Relaxed structures: Fm-3m Pt(100) on P-3m1 Co2AlSi2(0001)

5 cells of Pt(100) on 3 of Co2AlSi2(0001), with [001] along [11-20]; the film is strained by +2.6% and −1.3% in the plane and −0.7% along its normal. The learned potential PET-MAD placed the film on the substrate, for up to three pairs of terminations. DFT then relaxed up to 6 Å on each side of the interface, with the rest of the substrate held and the rest of the film rigid, and the same atoms of each slab alone.

The interface (Al9Co18Pt30Si18), relaxed in r2SCAN+rVV10:
75
Lattice="3.8839 0 0 -1.9419 10.0906 0 0 0 38.4" pbc="T T F"
Si 0 2.247 7.342
Si 1.942 5.611 7.342
Si 0 8.974 7.342
Co 1.943 1.126 8.086
Co 0.001 4.49 8.086
Co 1.943 7.853 8.086
Al 0 0.006 8.755
Al 1.942 3.369 8.755
Al 0 6.733 8.755
Co 0 2.248 9.63
Co 1.942 5.611 9.63
Co 0 8.975 9.63
Si 1.942 1.126 10.421
Si 0 4.49 10.421
Si 1.942 7.853 10.421
Si -0.001 2.244 11.857
Si 1.941 5.608 11.857
Si -0.001 8.971 11.857
Co 1.942 1.121 12.693
Co 0 4.485 12.693
Co 1.942 7.848 12.693
Al 0 0 13.434
Al 1.942 3.364 13.434
Al 0 6.727 13.434
Co 0 2.242 14.176
Co 1.942 5.606 14.176
Co 0 8.969 14.176
Si 1.943 1.125 15.018
Si 0.001 4.472 15.021
Si 1.943 7.853 15.036
Si 0.002 2.267 16.438
Si 1.945 5.582 16.39
Si 0.003 8.977 16.447
Co 1.943 1.137 17.256
Co 0.003 4.452 17.265
Co 1.945 7.875 17.291
Al 0.002 0 17.912
Al 0.003 6.757 17.934
Al 1.945 3.366 18.031
Co 1.947 5.619 18.611
Co 0.004 2.241 18.82
Co 0.004 8.981 18.843
Si 1.947 1.127 19.496
Si 0.006 4.713 19.581
Si 1.947 7.659 19.732
Pt 1.948 10.027 20.46
Pt 1.947 5.536 21.157
Pt 0.006 7.673 21.204
Pt 0.003 3.423 21.418
Pt 1.948 1.558 21.691
Pt 1.949 7.605 23.235
Pt 0.004 5.628 23.251
Pt 0.011 9.506 23.291
Pt 1.945 3.643 23.41
Pt 0.009 1.448 23.469
Pt 0.007 7.564 25.249
Pt 1.95 1.507 25.312
Pt 0.003 3.589 25.301
Pt 1.948 5.609 25.285
Pt 1.951 9.537 25.307
Pt 0.006 1.515 27.226
Pt 1.948 3.533 27.226
Pt 0.007 5.551 27.226
Pt 1.948 7.569 27.226
Pt 0.006 9.587 27.226
Pt 1.95 1.513 29.171
Pt 0.008 3.531 29.171
Pt 1.95 5.549 29.171
Pt 0.008 7.567 29.171
Pt 1.95 9.585 29.171
Pt 0.009 1.513 31.067
Pt 1.951 3.531 31.067
Pt 0.009 5.549 31.067
Pt 1.951 7.567 31.067
Pt 0.009 9.585 31.067

The strained slab of Fm-3m Pt(100) alone (Pt30), relaxed in r2SCAN+rVV10:
30
Lattice="3.8839 0 0 -1.9419 10.0906 0 0 0 23.04" pbc="T T F"
Pt 1.957 1.538 6.732
Pt 0.015 3.557 6.733
Pt 1.957 5.575 6.733
Pt 0.015 7.592 6.733
Pt 1.957 9.611 6.732
Pt 0.015 1.538 8.625
Pt 1.957 3.556 8.625
Pt 0.015 5.574 8.625
Pt 1.957 7.592 8.625
Pt 0.015 9.61 8.625
Pt 1.956 1.537 10.551
Pt 0.014 3.555 10.551
Pt 1.956 5.573 10.551
Pt 0.014 7.592 10.551
Pt 1.956 9.61 10.551
Pt 0.014 1.536 12.491
Pt 1.956 3.555 12.491
Pt 0.014 5.573 12.491
Pt 1.956 7.591 12.491
Pt 0.014 9.609 12.491
Pt 1.958 1.534 14.435
Pt 0.016 3.553 14.435
Pt 1.958 5.571 14.435
Pt 0.016 7.589 14.435
Pt 1.958 9.607 14.435
Pt 0.017 1.534 16.332
Pt 1.959 3.553 16.332
Pt 0.017 5.571 16.332
Pt 1.959 7.589 16.332
Pt 0.017 9.607 16.332
